Relaxed structures from a DFT study of HfI4 adsorbed on amorphous Al2O3 with 7.2 OH per nm²

They can include metastable forms and reference structures, such as a clean host or a free molecule. Learned potentials proposed many of the starting structures, and made any amorphous part.

A slab (Al36H14HfI4O61), relaxed in r2SCAN+rVV10 with the first 52 atoms held:
116
Lattice="10.3634 0 0 -0.0736 10.699 0 0 0 33" pbc="T T F"
H 0.559 4.656 5
H 9.607 0.713 5.199
H 5.632 10.403 5.731
O 0.467 5.129 5.829
O 9.748 10.666 5.761
H 9.216 6.821 6.071
O 5.081 10.394 6.52
H 5.85 3.325 6.611
H 1.074 0.032 6.696
O 8.667 6.339 6.703
O 9.895 2.857 6.856
O 7.309 9.059 6.923
O 7.394 1.112 7.008
O 5.21 2.731 7.013
O 2.407 3.369 7.13
Al 9.449 4.684 7.081
Al 1.776 5.05 7.104
O 2.843 6.349 7.106
Al 8.641 10.293 7.097
O 1.708 0.529 7.281
Al 1.059 2.227 7.485
Al 5.694 1.061 7.626
O 7.882 4.029 7.639
O 9.609 8.793 7.656
Al 5.698 9.097 7.78
Al 8.473 2.212 7.85
Al 8.071 7.673 7.858
O 3.776 9.044 8.201
Al 3.864 3.176 8.336
O 0.419 4.942 8.326
O 9.387 0.712 8.424
Al 3.141 7.388 8.432
O 4.031 1.361 8.509
O 6.329 7.542 8.528
Al 2.936 10.63 8.5
O 5.972 10.427 8.972
Al 6.879 4.149 9.114
O 0.801 2.328 9.245
O 5.134 4.168 9.174
Al 10.305 8.272 9.16
O 1.593 7.613 9.329
O 9.011 7.104 9.36
O 7.605 2.534 9.503
O 2.728 4.054 9.619
Al 0.226 0.58 9.739
O 4.096 6.629 9.674
Al 0.954 4.024 9.782
O 1.936 10.629 9.955
O 7.274 5.504 10.122
Al 5.875 6.843 10.183
O 9.971 9.604 10.252
Al 4.009 4.947 10.604
Al 5.89 10.137 10.644
Al 8.89 5.941 10.72
O 10.035 4.535 10.936
Al 8.045 1.82 11.091
Al 2.001 7.245 11.076
O 9.745 1.295 11.214
O 6.372 8.457 11.188
O 4.382 10.542 11.499
O 6.88 0.597 11.555
O 2.481 5.632 11.596
O 5.234 5.967 11.602
O 0.263 7.392 11.636
O 4.562 3.538 11.717
Al 2.541 10.365 11.685
Al 10.097 9.107 11.894
O 2.732 8.521 12.052
O 2.282 1.411 12.295
O 7.753 3.087 12.307
O 0.882 10.201 12.534
O 8.589 5.879 12.552
Al 0.378 1.183 12.733
Al 3.543 2.504 12.691
Al 6.05 3.302 12.761
Al 9.629 4.313 12.788
Al 7.073 8.488 12.864
O 8.824 8.551 12.945
Al 5.328 0.201 13.061
Al 5.149 6.141 13.302
O 0.089 2.839 13.375
Al 2.25 5.401 13.369
Al 9.96 6.993 13.399
O 5.079 1.896 13.461
O 0.521 5.451 13.494
O 2.621 3.676 13.653
O 6.624 9.979 13.743
O 6.042 4.686 13.832
O 3.526 6.576 13.836
O 6.503 7.141 13.805
H 1.726 3.307 13.868
Al 2.846 8.327 13.941
O 3.869 10.001 13.899
O 9.452 0.745 14.019
O 0.999 7.959 14.156
Al 7.546 5.652 14.274
O 8.716 4.243 14.58
Al 9.152 2.438 14.678
Al 8.01 10.576 14.715
H 3.846 10.039 14.879
O 8.981 6.704 14.989
H 0.865 8.131 15.105
O 7.599 1.563 15.275
H 8.694 7.572 15.397
O 3.032 8.646 15.663
O 8.29 9.255 15.767
H 6.97 1.892 15.923
O 9.942 2.897 16.21
H 2.866 7.999 16.351
I 2.091 5.037 16.539
Hf 9.608 4.999 16.584
H 8.755 9.226 16.614
H 10.227 2.381 16.971
I 6.755 5.48 16.961
I 10.122 7.535 17.967
I 9.506 3.901 19.155

A slab (Al36H14HfI4O61), relaxed in r2SCAN+rVV10 with the first 52 atoms held:
116
Lattice="10.3634 0 0 -0.0736 10.699 0 0 0 33" pbc="T T F"
H 0.559 4.656 5
H 9.607 0.713 5.199
H 5.632 10.403 5.731
O 0.467 5.129 5.829
O 9.748 10.666 5.761
H 9.216 6.821 6.071
O 5.081 10.394 6.52
H 5.85 3.325 6.611
H 1.074 0.032 6.696
O 8.667 6.339 6.703
O 9.895 2.857 6.856
O 7.309 9.059 6.923
O 7.394 1.112 7.008
O 5.21 2.731 7.013
O 2.407 3.369 7.13
Al 9.449 4.684 7.081
Al 1.776 5.05 7.104
O 2.843 6.349 7.106
Al 8.641 10.293 7.097
O 1.708 0.529 7.281
Al 1.059 2.227 7.485
Al 5.694 1.061 7.626
O 7.882 4.029 7.639
O 9.609 8.793 7.656
Al 5.698 9.097 7.78
Al 8.473 2.212 7.85
Al 8.071 7.673 7.858
O 3.776 9.044 8.201
Al 3.864 3.176 8.336
O 0.419 4.942 8.326
O 9.387 0.712 8.424
Al 3.141 7.388 8.432
O 4.031 1.361 8.509
O 6.329 7.542 8.528
Al 2.936 10.63 8.5
O 5.972 10.427 8.972
Al 6.879 4.149 9.114
O 0.801 2.328 9.245
O 5.134 4.168 9.174
Al 10.305 8.272 9.16
O 1.593 7.613 9.329
O 9.011 7.104 9.36
O 7.605 2.534 9.503
O 2.728 4.054 9.619
Al 0.226 0.58 9.739
O 4.096 6.629 9.674
Al 0.954 4.024 9.782
O 1.936 10.629 9.955
O 7.274 5.504 10.122
Al 5.875 6.843 10.183
O 9.971 9.604 10.252
Al 4.009 4.947 10.604
Al 5.909 10.121 10.641
Al 8.888 5.931 10.704
O 10.075 4.569 10.977
Al 8.023 1.808 11.091
Al 1.975 7.282 11.081
O 9.753 1.352 11.171
O 6.375 8.43 11.17
O 2.442 5.644 11.545
O 4.392 10.53 11.465
O 6.955 0.5 11.577
O 5.233 5.97 11.614
O 0.271 7.474 11.712
Al 2.544 10.391 11.724
O 4.477 3.611 11.817
Al 10.069 9.179 11.913
O 2.745 8.51 12.067
O 2.249 1.488 12.22
O 7.595 3.074 12.223
O 8.633 5.966 12.518
O 0.873 10.258 12.542
Al 0.383 1.26 12.69
Al 3.464 2.553 12.772
Al 5.986 3.297 12.828
Al 7.043 8.472 12.84
Al 9.736 4.401 12.853
O 8.791 8.664 13.004
Al 5.221 0.188 13.064
Al 2.256 5.396 13.276
Al 5.127 6.119 13.319
O 0.156 2.897 13.423
O 4.991 1.881 13.463
Al 9.974 7.102 13.482
O 0.567 5.56 13.587
O 9.269 0.876 13.731
O 2.58 3.727 13.8
O 3.491 6.519 13.846
O 6.497 7.116 13.783
O 6.475 9.902 13.771
O 3.622 10.12 13.781
O 6.03 4.699 13.924
Al 2.859 8.33 13.948
H 1.663 3.339 13.952
Al 7.622 5.642 14.073
O 1.009 8.071 14.259
O 8.642 4.212 14.371
Al 7.968 0.014 14.464
Al 9.001 2.49 14.57
H 3.388 10.457 14.674
O 8.836 6.792 14.95
O 7.358 1.647 14.99
H 0.864 8.357 15.178
O 3.341 8.524 15.61
H 9.292 6.43 15.719
H 6.926 1.765 15.851
O 8.693 9.994 15.862
H 8.615 9.057 16.086
I 2.045 0.987 16.194
O 9.564 2.232 16.292
H 3.202 7.848 16.272
H 0.016 2.723 16.477
Hf 9.796 0.432 17.468
I 0.18 8.469 17.99
I 7.159 0.691 18.378
I 0.386 1.487 19.777
